Relaxed structures from a DFT study of these cases:
- an antiparallel bilayer of PtS2 in AbC AcB stacking; under a vertical pressure of 2 GPa, sites lettered from the bottom, anions in capitals
- an antiparallel bilayer of PtS2 midway between AbC AcB and AbC BaC stacking; under a vertical pressure of 2 GPa, sites lettered from the bottom, anions in capitals
- an antiparallel bilayer of PtS2 in AbC CbA stacking; under a vertical pressure of 2 GPa, sites lettered from the bottom, anions in capitals
- an antiparallel bilayer of PtS2 sliding from AbC AcB to AbC BaC stacking; under a vertical pressure of 2 GPa, sites lettered from the bottom, anions in capitals
- an antiparallel bilayer of PtS2 with its upper layer shifted 1/6 of the cell's long diagonal from AbC CbA stacking; under a vertical pressure of 2 GPa, sites lettered from the bottom, anions in capitals
- an antiparallel bilayer of PtS2 with its upper layer shifted 5/12 of the cell's long diagonal from AbC CbA stacking; under a vertical pressure of 2 GPa, sites lettered from the bottom, anions in capitals

They can include metastable forms, forms that only their symmetry keeps from distorting, and reference structures, such as a clean host or a free molecule. Many lattices were held, and may come from another functional.

A free-standing sheet (2 Pt and 4 S atoms), relaxed in r2SCAN+rVV10 under a vertical pressure of 2 GPa:
6
Lattice="3.0547 -1.7636 0 3.0547 1.7636 0 0 0 23" pbc="T T F"
S 0 0 7.299
Pt 2.036 0 8.537
S 4.073 0 9.778
S 4.073 0 13.222
Pt 2.036 0 14.463
S 0 0 15.701

A free-standing sheet (2 Pt and 4 S atoms), relaxed in r2SCAN+rVV10 with the layers' lateral shift held under a vertical pressure of 2 GPa:
6
Lattice="3.0547 -1.7636 0 3.0547 1.7636 0 0 0 23" pbc="T T F"
S 0.003 0 7.458
Pt 2.041 0 8.698
S 4.065 0 9.935
S 5.098 0 13.064
Pt 3.052 0 14.303
S 1.014 0 15.542

A free-standing sheet (2 Pt and 4 S atoms), relaxed in r2SCAN+rVV10 under a vertical pressure of 2 GPa:
6
Lattice="3.0547 -1.7636 0 3.0547 1.7636 0 0 0 23" pbc="T T F"
S 0 0 7.68
Pt 2.036 0 8.923
S 4.073 0 10.154
S 0 0 12.842
Pt 4.073 0 14.08
S 2.036 0 15.32

A free-standing sheet (2 Pt and 4 S atoms), relaxed in r2SCAN+rVV10 with the layers' lateral shift held under a vertical pressure of 2 GPa:
6
Lattice="3.0547 -1.7636 0 3.0547 1.7636 0 0 0 23" pbc="T T F"
S -0.001 0 7.65
Pt 2.033 0 8.892
S 4.077 0 10.125
S 0.507 0 12.873
Pt 4.582 0 14.11
S 2.548 0 15.351

A free-standing sheet (2 Pt and 4 S atoms), relaxed in r2SCAN+rVV10 with the layers' lateral shift held under a vertical pressure of 2 GPa:
6
Lattice="3.0547 -1.7636 0 3.0547 1.7636 0 0 0 23" pbc="T T F"
S 0.001 0 7.623
Pt 2.034 0 8.864
S 4.074 0 10.099
S 1.02 0 12.901
Pt 5.089 0 14.136
S 3.056 0 15.377

A free-standing sheet (2 Pt and 4 S atoms), relaxed in rev-vdW-DF2 under a vertical pressure of 2 GPa:
6
Lattice="3.0714 -1.7733 0 3.0714 1.7733 0 0 0 23" pbc="T T F"
S 0 0 7.33
Pt 2.048 0 8.57
S 4.095 0 9.811
S 4.095 0 13.189
Pt 2.048 0 14.43
S 0 0 15.67

A free-standing sheet (2 Pt and 4 S atoms), relaxed in rev-vdW-DF2 with the layers' lateral shift held under a vertical pressure of 2 GPa:
6
Lattice="3.0714 -1.7733 0 3.0714 1.7733 0 0 0 23" pbc="T T F"
S 0.004 0 7.497
Pt 2.053 0 8.738
S 4.086 0 9.977
S 5.127 0 13.023
Pt 3.068 0 14.262
S 1.019 0 15.503

A free-standing sheet (2 Pt and 4 S atoms), relaxed in rev-vdW-DF2 under a vertical pressure of 2 GPa:
6
Lattice="3.0714 -1.7733 0 3.0714 1.7733 0 0 0 23" pbc="T T F"
S 0 0 7.732
Pt 2.048 0 8.975
S 4.095 0 10.208
S 0 0 12.787
Pt 4.095 0 14.028
S 2.048 0 15.27

A free-standing sheet (2 Pt and 4 S atoms), relaxed in rev-vdW-DF2 with the layers' lateral shift held under a vertical pressure of 2 GPa:
6
Lattice="3.0714 -1.7733 0 3.0714 1.7733 0 0 0 23" pbc="T T F"
S 0 0 7.7
Pt 2.044 0 8.943
S 4.099 0 10.177
S 0.51 0 12.82
Pt 4.607 0 14.059
S 2.562 0 15.301

A free-standing sheet (2 Pt and 4 S atoms), relaxed in rev-vdW-DF2 with the layers' lateral shift held under a vertical pressure of 2 GPa:
6
Lattice="3.0714 -1.7733 0 3.0714 1.7733 0 0 0 23" pbc="T T F"
S 0.002 0 7.672
Pt 2.045 0 8.915
S 4.096 0 10.152
S 1.025 0 12.848
Pt 5.116 0 14.085
S 3.073 0 15.328

A free-standing sheet (2 Pt and 4 S atoms), relaxed in optB86b-vdW under a vertical pressure of 2 GPa:
6
Lattice="3.0691 -1.7719 0 3.0691 1.7719 0 0 0 23" pbc="T T F"
S 0 0 7.328
Pt 2.046 0 8.568
S 4.092 0 9.811
S 4.092 0 13.189
Pt 2.046 0 14.432
S 0 0 15.672

A free-standing sheet (2 Pt and 4 S atoms), relaxed in optB86b-vdW with the layers' lateral shift held under a vertical pressure of 2 GPa:
6
Lattice="3.0691 -1.7719 0 3.0691 1.7719 0 0 0 23" pbc="T T F"
S 0.004 0 7.493
Pt 2.051 0 8.734
S 4.083 0 9.974
S 5.123 0 13.025
Pt 3.066 0 14.266
S 1.019 0 15.508

A free-standing sheet (2 Pt and 4 S atoms), relaxed in optB86b-vdW under a vertical pressure of 2 GPa:
6
Lattice="3.0691 -1.7719 0 3.0691 1.7719 0 0 0 23" pbc="T T F"
S 0 0 7.726
Pt 2.046 0 8.971
S 4.092 0 10.204
S 0 0 12.791
Pt 4.092 0 14.033
S 2.046 0 15.276

A free-standing sheet (2 Pt and 4 S atoms), relaxed in optB86b-vdW with the layers' lateral shift held under a vertical pressure of 2 GPa:
6
Lattice="3.0691 -1.7719 0 3.0691 1.7719 0 0 0 23" pbc="T T F"
S 0 0 7.694
Pt 2.043 0 8.939
S 4.096 0 10.173
S 0.509 0 12.824
Pt 4.603 0 14.064
S 2.56 0 15.307

A free-standing sheet (2 Pt and 4 S atoms), relaxed in optB86b-vdW with the layers' lateral shift held under a vertical pressure of 2 GPa:
6
Lattice="3.0691 -1.7719 0 3.0691 1.7719 0 0 0 23" pbc="T T F"
S 0.002 0 7.667
Pt 2.043 0 8.911
S 4.093 0 10.148
S 1.024 0 12.852
Pt 5.113 0 14.089
S 3.071 0 15.333

A free-standing sheet (2 Pt and 4 S atoms), relaxed in LDA under a vertical pressure of 2 GPa:
6
Lattice="3.0472 -1.7593 0 3.0472 1.7593 0 0 0 23" pbc="T T F"
S 0 0 7.415
Pt 2.031 0 8.622
S 4.063 0 9.831
S 4.063 0 13.169
Pt 2.031 0 14.378
S 0 0 15.585

A free-standing sheet (2 Pt and 4 S atoms), relaxed in LDA with the layers' lateral shift held under a vertical pressure of 2 GPa:
6
Lattice="3.0472 -1.7593 0 3.0472 1.7593 0 0 0 23" pbc="T T F"
S 0.003 0 7.598
Pt 2.037 0 8.807
S 4.054 0 10.014
S 5.086 0 12.986
Pt 3.043 0 14.194
S 1.012 0 15.402

A free-standing sheet (2 Pt and 4 S atoms), relaxed in LDA under a vertical pressure of 2 GPa:
6
Lattice="3.0472 -1.7593 0 3.0472 1.7593 0 0 0 23" pbc="T T F"
S 0 0 7.854
Pt 2.031 0 9.066
S 4.063 0 10.269
S 0 0 12.725
Pt 4.063 0 13.938
S 2.031 0 15.148

A free-standing sheet (2 Pt and 4 S atoms), relaxed in LDA with the layers' lateral shift held under a vertical pressure of 2 GPa:
6
Lattice="3.0472 -1.7593 0 3.0472 1.7593 0 0 0 23" pbc="T T F"
S 0 0 7.823
Pt 2.027 0 9.035
S 4.067 0 10.239
S 0.505 0 12.758
Pt 4.57 0 13.968
S 2.542 0 15.178

A free-standing sheet (2 Pt and 4 S atoms), relaxed in LDA with the layers' lateral shift held under a vertical pressure of 2 GPa:
6
Lattice="3.0472 -1.7593 0 3.0472 1.7593 0 0 0 23" pbc="T T F"
S 0.002 0 7.796
Pt 2.028 0 9.007
S 4.064 0 10.214
S 1.017 0 12.786
Pt 5.076 0 13.993
S 3.049 0 15.204

A free-standing sheet (2 Pt and 4 S atoms), relaxed in r2SCAN+rVV10 with the layers' lateral shift held under a vertical pressure of 2 GPa:
6
Lattice="3.0547 -1.7636 0 3.0547 1.7636 0 0 0 23" pbc="T T F"
S 3.055 1.76 7.551
Pt 2.035 -0.004 8.791
S 4.074 0.008 10.028
S 1.019 0.433 12.972
Pt 5.089 0.445 14.209
S 3.055 0.445 15.449
